Relaxed structures: P6/mmm NdGa2(0001) on Ama2 Sr2GeSe4(100)

10 cells of NdGa2(0001) on 4 of Sr2GeSe4(100), with [1-100] along [001]; the film is strained by +1.5% and −0.2% in the plane and −0.7% along its normal. The learned potential PET-MAD placed the film on the substrate, for up to three pairs of terminations. DFT then relaxed up to 6 Å on each side of the interface, with the rest of the substrate held and the rest of the film rigid, and the same atoms of each slab alone.

The interface (60 Ga, 16 Ge, 30 Nd, 64 Se and 32 Sr atoms), relaxed in r2SCAN+rVV10:
202
Lattice="4.2842 6.0814 0 -17.265 12.1628 0 0 0 46.08" pbc="T T F"
Sr -8.513 6.021 7.035
Sr -17.146 12.102 7.035
Se 1.458 6.851 7.274
Se -7.175 12.932 7.274
Se -5.486 6.53 7.351
Se -14.118 12.611 7.351
Se -2.142 7.583 8.829
Se -10.774 13.665 8.829
Se -2.486 4.255 9.054
Ge -4.462 7.77 9.088
Se -11.118 10.336 9.054
Ge -13.094 13.852 9.088
Ge -2.149 1.953 9.204
Ge -10.781 8.034 9.204
Se -4.858 10.132 9.168
Se -13.49 16.213 9.168
Se 0.225 1.731 9.281
Sr 0.637 4.689 9.337
Se -8.407 7.813 9.281
Sr -7.995 10.771 9.337
Sr -5.51 4.27 9.562
Sr -14.143 10.352 9.562
Se -5.17 6.9 11.177
Se 1.234 7.047 11.177
Se -13.803 12.981 11.177
Se -7.399 13.128 11.177
Sr -2.142 6.195 11.648
Sr -10.775 12.276 11.648
Sr -4.351 12.145 11.727
Sr -12.983 18.227 11.727
Se -0.351 3.496 12.353
Se -8.984 9.577 12.353
Se -2.525 9.577 12.353
Se -11.158 15.658 12.353
Sr -2.434 2.212 14.301
Ge -6.107 4.638 14.301
Ge 0.352 4.638 14.301
Se -3.779 5.083 14.301
Se 2.68 5.083 14.301
Se -7.174 6.765 14.301
Se -0.715 6.765 14.301
Sr -11.067 8.293 14.301
Sr -4.608 8.293 14.301
Ge -14.739 10.72 14.301
Ge -8.281 10.72 14.301
Se -12.411 11.164 14.301
Se -5.953 11.164 14.301
Se -15.806 12.847 14.301
Se -9.348 12.847 14.301
Sr -13.241 14.375 14.301
Se -0.351 3.496 16.249
Se -8.984 9.577 16.249
Se -2.525 9.577 16.249
Se -11.158 15.658 16.249
Sr 0.001 0.002 16.875
Sr -8.631 6.083 16.875
Sr -2.173 6.083 16.875
Sr -10.805 12.164 16.875
Se -5.223 6.927 17.5
Se 1.236 6.927 17.5
Se -13.855 13.009 17.5
Se -7.397 13.009 17.5
Se 0.153 1.604 19.448
Ge -2.209 1.893 19.448
Se -2.574 4.235 19.448
Sr -5.73 4.534 19.448
Sr 0.728 4.534 19.448
Se -8.48 7.685 19.448
Se -2.021 7.685 19.448
Ge -10.841 7.974 19.448
Ge -4.383 7.974 19.448
Se -11.207 10.316 19.448
Se -4.748 10.316 19.448
Sr -14.363 10.615 19.448
Sr -7.904 10.615 19.448
Se -10.654 13.767 19.448
Ge -13.016 14.055 19.448
Se -13.381 16.397 19.448
Se -5.223 6.927 21.396
Se 1.236 6.927 21.396
Se -13.855 13.009 21.396
Se -7.397 13.009 21.396
Sr -8.571 6.074 22.029
Sr -17.117 12.249 22.124
Sr -10.584 12.488 22.099
Sr -1.962 6.397 22.242
Se -11.502 15.552 22.618
Se -8.441 9.479 22.721
Se -3.031 9.386 22.777
Se 0.256 3.353 23.17
Se -12.45 10.599 23.319
Se -3.956 4.416 23.382
Sr -5.764 8.707 23.895
Sr -14.075 14.676 24.117
Sr -2.494 1.973 24.24
Ge -6.253 4.919 24.212
Sr -10.876 8.331 24.258
Ge -8.343 11.388 24.388
Ge -10.412 16.246 24.655
Se 3.125 5.471 25.037
Se -5.933 11.521 25.113
Ge 0.767 4.5 25.37
Se -0.663 6.574 25.356
Sr -3.531 5.604 25.984
Sr -12.278 11.556 26.032
Se -11.85 14.517 26.384
Se -9.362 10.425 26.512
Se -15.216 12.855 26.512
Se -1.921 9.884 26.597
Se -8.548 14.583 26.566
Se -5.72 7.773 26.689
Se -1.772 3.197 26.8
Nd -0.442 0.95 28.174
Nd -0.153 5.19 28.315
Nd -6.894 10.101 28.281
Nd -7.196 5.896 28.446
Nd -14.487 10.507 28.355
Nd -10.177 12.761 28.411
Nd -13.938 14.846 28.351
Nd -3.447 7.966 28.537
Nd -10.725 8.376 28.461
Nd -4.016 3.323 28.598
Ga 0.888 2.957 30.202
Ga -11.819 10.552 30.239
Ga -2.476 5.448 30.304
Ga -8.296 8.162 30.293
Ga -7.902 12.375 30.321
Ga -12.869 12.745 30.28
Ga -12.472 16.988 30.283
Ga 2.35 4.984 30.407
Ga -4.911 5.714 30.44
Ga 1.41 7.229 30.353
Ga -4.515 9.981 30.394
Ga -1.044 7.457 30.539
Ga -5.467 12.213 30.503
Ga -9.359 10.375 30.605
Ga -15.313 12.922 30.623
Ga -8.95 14.604 30.632
Ga -11.432 14.765 30.563
Ga -1.494 3.202 30.738
Ga -5.898 7.943 30.717
Ga -2.065 9.757 30.654
Nd -0.471 0.95 32.584
Nd -3.916 3.438 32.639
Nd -0.023 5.253 32.596
Nd -7.365 5.898 32.642
Nd -3.473 7.687 32.643
Nd -10.792 8.316 32.599
Nd -6.935 10.172 32.622
Nd -14.265 10.736 32.595
Nd -10.415 12.559 32.602
Nd -13.872 14.986 32.577
Ga 0.974 3.037 34.701
Ga -1.469 3.233 34.699
Ga 2.4 5.058 34.699
Ga -2.479 5.47 34.701
Ga -4.922 5.666 34.699
Ga 1.39 7.294 34.701
Ga -1.053 7.49 34.699
Ga -5.932 7.902 34.701
Ga -8.375 8.098 34.699
Ga -2.063 9.727 34.701
Ga -4.506 9.923 34.699
Ga -9.385 10.335 34.701
Ga -11.828 10.531 34.699
Ga -5.516 12.159 34.701
Ga -7.959 12.355 34.699
Ga -12.838 12.767 34.701
Ga -15.281 12.963 34.699
Ga -8.969 14.592 34.701
Ga -11.412 14.788 34.699
Ga -12.422 17.024 34.701
Nd -0.448 1.006 36.917
Nd -3.901 3.439 36.917
Nd -0.033 5.263 36.917
Nd -7.354 5.872 36.917
Nd -3.486 7.696 36.917
Nd -10.807 8.304 36.917
Nd -6.939 10.129 36.917
Nd -14.26 10.737 36.917
Nd -10.392 12.561 36.917
Nd -13.845 14.994 36.917
Ga 0.978 3.029 38.833
Ga -1.469 3.224 38.836
Ga 2.399 5.048 38.836
Ga -2.475 5.461 38.833
Ga -4.923 5.656 38.836
Ga 1.394 7.285 38.833
Ga -1.054 7.481 38.836
Ga -5.928 7.894 38.833
Ga -8.376 8.089 38.836
Ga -2.059 9.718 38.833
Ga -4.507 9.913 38.836
Ga -9.381 10.326 38.833
Ga -11.829 10.521 38.836
Ga -5.512 12.15 38.833
Ga -7.96 12.346 38.836
Ga -12.834 12.759 38.833
Ga -15.281 12.954 38.836
Ga -8.965 14.583 38.833
Ga -11.413 14.778 38.836
Ga -12.418 17.016 38.833

The strained slab of P6/mmm NdGa2(0001) alone (60 Ga and 30 Nd atoms), relaxed in r2SCAN+rVV10:
90
Lattice="4.2842 6.0814 0 -17.265 12.1628 0 0 0 24" pbc="T T F"
Nd -0.466 0.999 7.018
Nd -3.92 3.43 7.019
Nd -0.052 5.253 7.019
Nd -7.374 5.861 7.019
Nd -3.504 7.688 7.019
Nd -10.827 8.294 7.019
Nd -6.956 10.121 7.019
Nd -14.277 10.727 7.018
Nd -10.409 12.552 7.019
Nd -13.864 14.983 7.018
Ga 0.963 3.027 8.915
Ga -1.481 3.225 8.898
Ga 2.389 5.05 8.895
Ga -2.49 5.459 8.915
Ga -4.934 5.658 8.897
Ga 1.379 7.283 8.915
Ga -1.065 7.482 8.895
Ga -5.943 7.892 8.914
Ga -8.386 8.091 8.896
Ga -2.074 9.716 8.915
Ga -4.518 9.915 8.901
Ga -9.396 10.324 8.912
Ga -11.839 10.523 8.901
Ga -5.528 12.149 8.913
Ga -7.971 12.348 8.903
Ga -12.849 12.757 8.914
Ga -15.292 12.955 8.898
Ga -8.981 14.581 8.913
Ga -11.424 14.78 8.897
Ga -12.433 17.014 8.914
Nd -0.467 0.997 11.091
Nd -3.92 3.43 11.092
Nd -0.051 5.255 11.092
Nd -7.373 5.863 11.092
Nd -3.504 7.687 11.092
Nd -10.825 8.295 11.092
Nd -6.957 10.12 11.092
Nd -14.279 10.727 11.092
Nd -10.41 12.552 11.091
Nd -13.863 14.985 11.092
Ga 0.962 3.027 13.153
Ga -1.481 3.223 13.152
Ga 2.388 5.048 13.152
Ga -2.491 5.46 13.153
Ga -4.934 5.656 13.152
Ga 1.378 7.285 13.153
Ga -1.065 7.48 13.152
Ga -5.944 7.893 13.153
Ga -8.387 8.088 13.152
Ga -2.075 9.717 13.153
Ga -4.518 9.913 13.152
Ga -9.397 10.325 13.153
Ga -11.84 10.521 13.152
Ga -5.528 12.15 13.153
Ga -7.971 12.345 13.152
Ga -12.85 12.758 13.153
Ga -15.293 12.954 13.152
Ga -8.981 14.582 13.153
Ga -11.424 14.778 13.152
Ga -12.434 17.015 13.153
Nd -0.461 0.997 15.37
Nd -3.914 3.429 15.37
Nd -0.045 5.254 15.37
Nd -7.367 5.862 15.37
Nd -3.498 7.686 15.37
Nd -10.82 8.294 15.37
Nd -6.951 10.119 15.37
Nd -14.273 10.727 15.37
Nd -10.404 12.552 15.37
Nd -13.857 14.984 15.37
Ga 0.966 3.019 17.285
Ga -1.482 3.214 17.288
Ga 2.387 5.038 17.288
Ga -2.487 5.451 17.285
Ga -4.935 5.647 17.288
Ga 1.382 7.276 17.285
Ga -1.066 7.471 17.288
Ga -5.94 7.884 17.285
Ga -8.388 8.079 17.288
Ga -2.071 9.708 17.285
Ga -4.519 9.903 17.288
Ga -9.393 10.316 17.285
Ga -11.841 10.512 17.288
Ga -5.524 12.141 17.285
Ga -7.972 12.336 17.288
Ga -12.846 12.749 17.285
Ga -15.294 12.944 17.288
Ga -8.977 14.573 17.285
Ga -11.425 14.769 17.288
Ga -12.43 17.006 17.285
